Relaxed point defects in Mg3B2N4 (I213)

Each is one defect in a periodic cell, named by the atoms that it adds and removes. Nearby atoms may have rearranged, and its site needn't be the most stable one. Unless it was free, the lattice is the bulk crystal's, which may come from another functional.

Li in place of one Mg atom (B16LiMg23N32, charge +1), loosely relaxed in r2SCAN:
72
Lattice="-7.6902 -7.6902 0 -7.6902 0 -7.6902 0 -7.6902 -7.6902" pbc="T T T"
N -14.89 -14.928 -14.906
B -14.101 -14.155 -14.145
N -9.717 -9.501 -13.563
Mg -8.697 -7.679 -13.453
N -13.306 -13.372 -13.375
B -8.909 -10.298 -12.824
B -6.449 -8.934 -12.793
Mg -11.483 -9.653 -12.51
N -8.119 -11.065 -12.058
N -7.22 -8.162 -12.008
Mg -5.768 -6.71 -11.557
Mg -9.485 -12.535 -11.541
N -11.033 -11.128 -11.08
N -11.923 -8.189 -11.067
N -4.298 -8.149 -11.099
Mg -7.675 -9.641 -10.568
B -5.072 -8.947 -10.357
B -10.263 -10.344 -10.304
B -12.733 -8.94 -10.313
N -9.513 -13.569 -9.712
N -9.533 -5.818 -9.721
N -5.891 -5.706 -9.705
Mg -12.515 -11.56 -9.629
N -5.826 -9.756 -9.571
N -13.559 -9.706 -9.57
Mg -10.464 -7.711 -9.576
Mg -2.866 -7.671 -9.637
N -9.488 -9.566 -9.518
B -10.313 -12.808 -8.925
B -12.742 -6.484 -8.893
B -5.169 -6.506 -8.894
Mg -7.705 -5.445 -8.866
B -10.309 -5.031 -8.934
Mg -7.684 -13.482 -8.673
N -11.113 -12.062 -8.15
N -11.952 -7.264 -8.145
N -4.397 -7.281 -8.119
N -11.082 -4.264 -8.149
Mg -5.326 -9.025 -7.76
Mg -9.633 -10.58 -7.682
Mg -13.446 -8.712 -7.697
Mg -9.592 -2.778 -7.709
N -8.048 -4.055 -7.406
N -8.169 -12.036 -7.213
Mg -11.472 -5.79 -6.732
B -8.593 -5.103 -6.696
Mg -3.986 -5.802 -6.647
B -8.975 -12.799 -6.459
N -8.147 -6.483 -6.528
N -5.616 -9.753 -5.914
N -9.771 -9.646 -5.864
N -5.659 -2.015 -5.881
Mg -6.694 -11.573 -5.775
N -9.519 -5.802 -5.801
Mg -6.643 -3.83 -5.837
N -2.08 -5.871 -5.674
Li -9.071 -7.882 -5.581
B -6.941 -6.598 -5.632
N -5.819 -5.746 -5.601
B -6.363 -8.832 -5.298
B -8.923 -10.325 -5.091
Mg -3.861 -1.968 -4.872
N -7.061 -7.84 -4.708
N -8.088 -11.026 -4.289
Mg -1.926 -4.831 -3.876
Mg -5.486 -6.624 -3.786
N -3.385 -3.402 -3.393
Mg -7.703 -9.678 -2.787
B -2.627 -2.598 -2.638
N -5.834 -5.709 -1.986
Mg -4.842 -3.896 -1.979
N -1.853 -1.79 -1.874

Li in place of one Mg atom (B16LiMg23N32, charge +3), loosely relaxed in r2SCAN:
72
Lattice="-7.6902 -7.6902 0 -7.6902 0 -7.6902 0 -7.6902 -7.6902" pbc="T T T"
N -14.952 -14.956 -14.955
B -14.173 -14.217 -14.159
N -9.72 -9.513 -13.564
Mg -8.703 -7.689 -13.461
N -13.384 -13.457 -13.368
B -8.941 -10.314 -12.806
B -6.486 -8.855 -12.751
Mg -11.534 -9.651 -12.516
N -8.166 -11.088 -12.04
N -7.275 -8.123 -11.956
Mg -9.638 -12.512 -11.519
Mg -5.742 -6.72 -11.548
N -11.067 -11.052 -11.052
N -4.301 -8.178 -11.065
N -12.049 -8.141 -11.104
Mg -7.703 -9.624 -10.538
B -10.288 -10.285 -10.28
B -12.799 -8.917 -10.311
B -5.089 -8.934 -10.292
N -9.505 -13.574 -9.726
Mg -2.865 -7.658 -9.657
N -9.559 -5.849 -9.7
N -5.862 -5.679 -9.724
Mg -12.493 -11.534 -9.614
Mg -10.557 -7.729 -9.578
N -13.556 -9.696 -9.503
N -5.865 -9.719 -9.509
N -9.508 -9.505 -9.498
Mg -7.7 -5.677 -8.974
B -10.288 -12.796 -8.949
B -5.111 -6.464 -8.915
B -12.762 -6.45 -8.918
B -10.303 -5.053 -8.891
Mg -7.7 -13.458 -8.686
N -11.071 -12.031 -8.178
N -11.969 -7.198 -8.14
N -4.362 -7.24 -8.121
N -11.05 -4.259 -8.124
Mg -9.651 -10.577 -7.71
Mg -5.596 -8.826 -7.663
Mg -13.414 -8.664 -7.67
Mg -10.05 -2.57 -7.676
N -8.17 -11.988 -7.187
N -7.651 -5.145 -6.979
Mg -11.602 -5.692 -6.682
Mg -3.845 -5.736 -6.711
B -8.942 -12.762 -6.418
N -6.76 -7.432 -6.35
B -6.57 -5.93 -6.283
B -8.819 -5.434 -6.315
N -5.515 -9.97 -5.972
Mg -6.586 -11.676 -5.934
N -9.866 -9.563 -5.924
Li -9.654 -7.693 -5.945
N -5.692 -1.921 -5.849
N -2.034 -5.866 -5.657
N -9.859 -5.828 -5.626
N -5.51 -5.409 -5.559
Mg -6.572 -3.701 -5.593
B -6.576 -9.442 -5.254
B -8.826 -9.927 -5.219
N -6.746 -7.94 -5.188
Mg -3.906 -1.967 -4.841
N -7.659 -10.218 -4.556
Mg -5.598 -6.55 -3.868
Mg -2.362 -5.108 -3.858
N -3.363 -3.425 -3.412
Mg -7.705 -9.678 -2.562
B -2.612 -2.636 -2.643
N -5.852 -5.671 -2.013
Mg -4.886 -3.846 -1.924
N -1.868 -1.841 -1.834

Li in place of one Mg atom (B16LiMg23N32, atomic moments summing to 0.7 μB), loosely relaxed in r2SCAN:
72
Lattice="-7.6902 -7.6902 0 -7.6902 0 -7.6902 0 -7.6902 -7.6902" pbc="T T T"
N -14.924 -14.918 -14.924
B -14.147 -14.147 -14.148
N -9.706 -9.519 -13.562
Mg -8.699 -7.686 -13.466
N -13.365 -13.371 -13.366
B -8.93 -10.298 -12.775
B -6.462 -8.921 -12.777
Mg -11.521 -9.631 -12.543
N -8.158 -11.066 -11.994
N -7.24 -8.151 -12.001
Mg -9.616 -12.545 -11.549
Mg -5.792 -6.686 -11.535
N -11.087 -11.078 -11.071
N -12.011 -8.156 -11.091
N -4.328 -8.142 -11.069
Mg -7.705 -9.612 -10.543
B -10.309 -10.303 -10.3
B -12.794 -8.925 -10.319
B -5.1 -8.927 -10.307
N -9.534 -13.552 -9.711
N -9.525 -5.87 -9.714
N -5.894 -5.679 -9.689
Mg -12.56 -11.529 -9.62
Mg -10.544 -7.698 -9.607
Mg -2.853 -7.688 -9.626
N -13.589 -9.695 -9.543
N -5.878 -9.71 -9.528
N -9.528 -9.52 -9.524
B -10.313 -12.764 -8.937
B -5.102 -6.452 -8.914
B -12.788 -6.45 -8.93
B -10.308 -5.086 -8.936
Mg -7.706 -13.456 -8.692
Mg -7.721 -5.753 -8.675
N -11.093 -11.992 -8.166
N -12.015 -7.233 -8.168
N -11.081 -4.31 -8.165
N -4.319 -7.219 -8.14
Mg -9.63 -10.521 -7.68
Mg -13.468 -8.689 -7.697
Mg -5.708 -8.736 -7.708
Mg -9.608 -2.858 -7.694
N -8.164 -11.998 -7.242
N -7.133 -7.25 -7.174
N -8.142 -4.321 -7.22
Mg -11.53 -5.783 -6.695
Mg -3.828 -5.742 -6.693
B -8.933 -12.768 -6.46
B -6.415 -6.442 -6.362
B -8.94 -5.084 -6.44
N -5.639 -9.75 -5.91
N -9.745 -9.551 -5.871
N -5.681 -2.009 -5.869
Mg -6.702 -11.556 -5.782
Li -8.86 -7.688 -5.764
Mg -6.701 -3.827 -5.763
N -2.019 -5.857 -5.673
N -9.748 -5.822 -5.672
N -5.635 -5.629 -5.634
B -6.42 -8.934 -5.182
B -8.938 -10.291 -5.105
Mg -3.838 -1.908 -4.855
N -7.141 -8.126 -4.377
N -8.138 -11.052 -4.325
Mg -1.907 -4.825 -3.85
Mg -5.719 -6.647 -3.832
N -3.392 -3.381 -3.378
Mg -7.721 -9.619 -2.875
B -2.618 -2.603 -2.609
N -5.877 -5.665 -2.018
Mg -4.851 -3.842 -1.924
N -1.833 -1.82 -1.832

Li in place of one Mg atom (B16LiMg23N32, charge +2, atomic moments summing to 0.7 μB), relaxed in r2SCAN:
72
Lattice="-7.6902 -7.6902 0 -7.6902 0 -7.6902 0 -7.6902 -7.6902" pbc="T T T"
N -14.96 -14.951 -14.956
B -14.168 -14.214 -14.168
N -9.731 -9.511 -13.562
Mg -8.699 -7.691 -13.46
N -13.365 -13.465 -13.384
B -8.942 -10.304 -12.804
B -6.477 -8.857 -12.751
Mg -11.568 -9.651 -12.522
N -8.162 -11.069 -12.034
N -7.269 -8.12 -11.962
Mg -5.74 -6.713 -11.556
Mg -9.631 -12.521 -11.535
N -11.065 -11.06 -11.057
N -12.029 -8.15 -11.092
N -4.313 -8.172 -11.052
Mg -7.7 -9.613 -10.533
B -10.286 -10.29 -10.286
B -12.788 -8.92 -10.306
B -5.097 -8.927 -10.27
N -9.507 -13.558 -9.722
Mg -2.869 -7.642 -9.66
N -9.562 -5.855 -9.715
N -5.862 -5.682 -9.73
Mg -12.498 -11.535 -9.615
Mg -10.558 -7.736 -9.57
N -13.552 -9.698 -9.5
N -5.873 -9.703 -9.483
N -9.507 -9.51 -9.504
B -12.787 -6.455 -8.958
Mg -7.701 -5.683 -8.953
B -10.286 -12.777 -8.941
B -5.099 -6.461 -8.924
B -10.309 -5.067 -8.902
Mg -7.699 -13.458 -8.695
N -11.065 -12.009 -8.169
N -12.002 -7.208 -8.175
N -4.341 -7.23 -8.137
N -11.066 -4.291 -8.128
Mg -9.629 -10.549 -7.692
Mg -13.43 -8.667 -7.674
Mg -10.079 -2.592 -7.672
Mg -5.69 -8.73 -7.605
N -8.162 -12.002 -7.193
N -7.65 -5.037 -7.01
Mg -11.556 -5.789 -6.681
Mg -3.878 -5.73 -6.707
B -8.941 -12.767 -6.424
N -6.948 -7.41 -6.4
B -6.621 -5.965 -6.321
B -8.803 -5.389 -6.348
N -5.549 -9.927 -5.964
Mg -6.559 -11.663 -5.932
N -9.805 -9.53 -5.899
Li -9.044 -7.688 -5.778
N -5.673 -1.916 -5.845
N -2.04 -5.87 -5.666
N -9.806 -5.846 -5.639
N -5.549 -5.453 -5.577
Mg -6.56 -3.717 -5.607
B -8.802 -9.987 -5.19
B -6.619 -9.415 -5.218
N -6.942 -7.971 -5.138
Mg -3.865 -1.897 -4.857
N -7.65 -10.341 -4.528
Mg -5.687 -6.65 -3.934
Mg -2.389 -5.1 -3.866
N -3.378 -3.4 -3.412
Mg -7.702 -9.693 -2.584
B -2.621 -2.623 -2.638
N -5.874 -5.68 -2.056
Mg -4.905 -3.846 -1.924
N -1.875 -1.834 -1.825

Li in place of one Mg atom (B32LiMg47N64, charge -1), relaxed in r2SCAN:
144
Lattice="7.6902 7.6902 -7.6902 7.6902 7.6902 7.6902 7.6902 -7.6902 -7.6902" pbc="T T T"
Mg 14.376 0 -13.458
Mg 13.455 2.838 -11.538
N 12.002 -3.377 -11.082
N 11.089 -0.461 -11.055
B 12.77 -2.605 -10.299
N 13.562 1.822 -9.712
N 17.215 2.019 -9.712
Mg 10.532 -3.839 -9.624
Mg 12.538 -0.005 -9.603
Mg 10.541 3.841 -9.62
Mg 18.231 3.851 -9.606
N 9.521 -2.016 -9.51
N 9.524 5.671 -9.515
N 17.211 5.671 -9.523
B 10.304 1.241 -8.924
B 12.784 2.607 -8.933
Mg 15.387 1.918 -8.692
N 12.007 3.382 -8.165
N 11.076 0.469 -8.144
Mg 9.621 -1.002 -7.693
Mg 13.471 4.86 -7.675
Mg 9.619 6.692 -7.687
Mg 17.286 6.703 -7.684
N 8.148 -7.227 -7.231
N 7.225 -4.31 -7.225
N 8.159 0.465 -7.223
N 7.229 3.383 -7.225
N 14.927 3.368 -7.238
Mg 11.545 1.936 -6.689
B 8.925 -6.453 -6.458
B 8.934 1.24 -6.451
B 6.454 2.609 -6.453
B 14.15 2.608 -6.454
B 16.599 8.918 -6.443
N 9.712 -2.023 -5.864
N 13.367 -1.826 -5.863
N 9.705 5.675 -5.86
N 17.393 5.676 -5.876
N 13.322 5.807 -5.874
N 21.048 5.866 -5.861
Mg 8.693 -3.849 -5.771
Mg 6.694 0 -5.768
Mg 14.38 0.001 -5.768
Mg 8.693 3.849 -5.761
Mg 16.374 3.866 -5.763
Li 14.382 7.691 -5.767
N 5.674 1.827 -5.673
N 13.367 1.828 -5.673
N 9.712 2.023 -5.671
N 17.401 2.023 -5.673
N 21.048 9.515 -5.674
N 13.322 9.574 -5.661
N 17.393 9.704 -5.658
B 6.454 -2.608 -5.083
B 8.934 -1.24 -5.084
B 6.446 5.085 -5.08
B 14.132 5.088 -5.092
B 8.925 6.453 -5.079
B 16.599 6.463 -5.092
Mg 11.558 5.779 -4.85
Mg 19.203 5.779 -4.851
Mg 11.545 -1.934 -4.846
N 7.228 -3.383 -4.31
N 8.159 -0.464 -4.313
N 7.224 4.31 -4.309
N 14.918 4.312 -4.308
N 8.149 7.227 -4.306
N 15.878 7.221 -4.272
Mg 13.464 2.869 -3.851
Mg 17.287 8.678 -3.851
Mg 13.47 10.521 -3.861
Mg 9.621 1.002 -3.842
Mg 5.768 2.844 -3.841
Mg 9.619 8.688 -3.849
N 4.311 -3.385 -3.388
N 3.389 -0.463 -3.378
N 11.077 -0.469 -3.39
N 11.988 4.311 -3.36
N 11.059 7.223 -3.376
N 12.007 12 -3.37
Mg 15.382 5.781 -2.871
Mg 7.693 -1.918 -2.841
Mg 7.687 5.764 -2.838
B 5.086 -2.612 -2.612
B 2.614 -1.235 -2.603
B 10.304 -1.24 -2.611
B 12.773 5.085 -2.598
B 10.291 6.445 -2.602
B 17.982 6.458 -2.609
B 12.784 12.775 -2.602
N 5.866 1.824 -2.025
N 13.553 1.834 -2.023
N 9.52 2.016 -2.024
N 17.2 2.024 -2.026
N 13.557 9.523 -2.012
N 17.212 9.71 -2.013
Mg 4.856 -0.002 -1.896
Mg 12.537 0.005 -1.929
Mg 10.531 3.839 -1.911
Mg 12.546 7.693 -1.949
N 5.866 -1.832 -1.834
N 9.51 5.667 -1.82
N 5.864 5.857 -1.822
N 13.556 5.866 -1.82
B 2.6 1.245 -1.243
B 10.291 1.232 -1.235
B 5.082 2.606 -1.247
B 12.77 2.606 -1.236
B 10.305 8.926 -1.242
B 12.777 10.303 -1.235
Mg 7.692 1.91 -0.973
Mg 15.377 1.928 -1.007
Mg 15.384 9.61 -1.005
N 3.368 0.467 -0.47
N 11.088 0.462 -0.479
N 4.298 3.38 -0.485
N 12.001 3.378 -0.453
N 11.079 8.153 -0.467
N 12.002 11.076 -0.459
Mg 5.774 4.822 0.006
Mg 13.459 4.846 -0.004
Mg 9.615 6.687 0.002
Mg 13.456 12.542 0.003
N 8.187 0.47 0.428
N 7.228 3.379 0.463
N 8.161 8.151 0.465
Mg 3.867 1.912 1.005
Mg 11.512 1.913 1.007
Mg 11.534 9.619 0.998
B 6.442 2.603 1.247
B 14.137 2.605 1.235
B 8.931 8.932 1.238
N 9.711 5.668 1.828
N 13.364 5.864 1.827
Mg 8.683 3.825 1.919
N 2.015 2.015 2.014
B 6.459 5.083 2.608
B 8.931 6.449 2.607
Mg 11.534 5.763 2.846
N 7.237 4.324 3.393
N 8.161 7.231 3.379
Mg 9.616 8.694 3.843
Mg 7.696 5.774 4.846
N 5.872 5.869 5.868
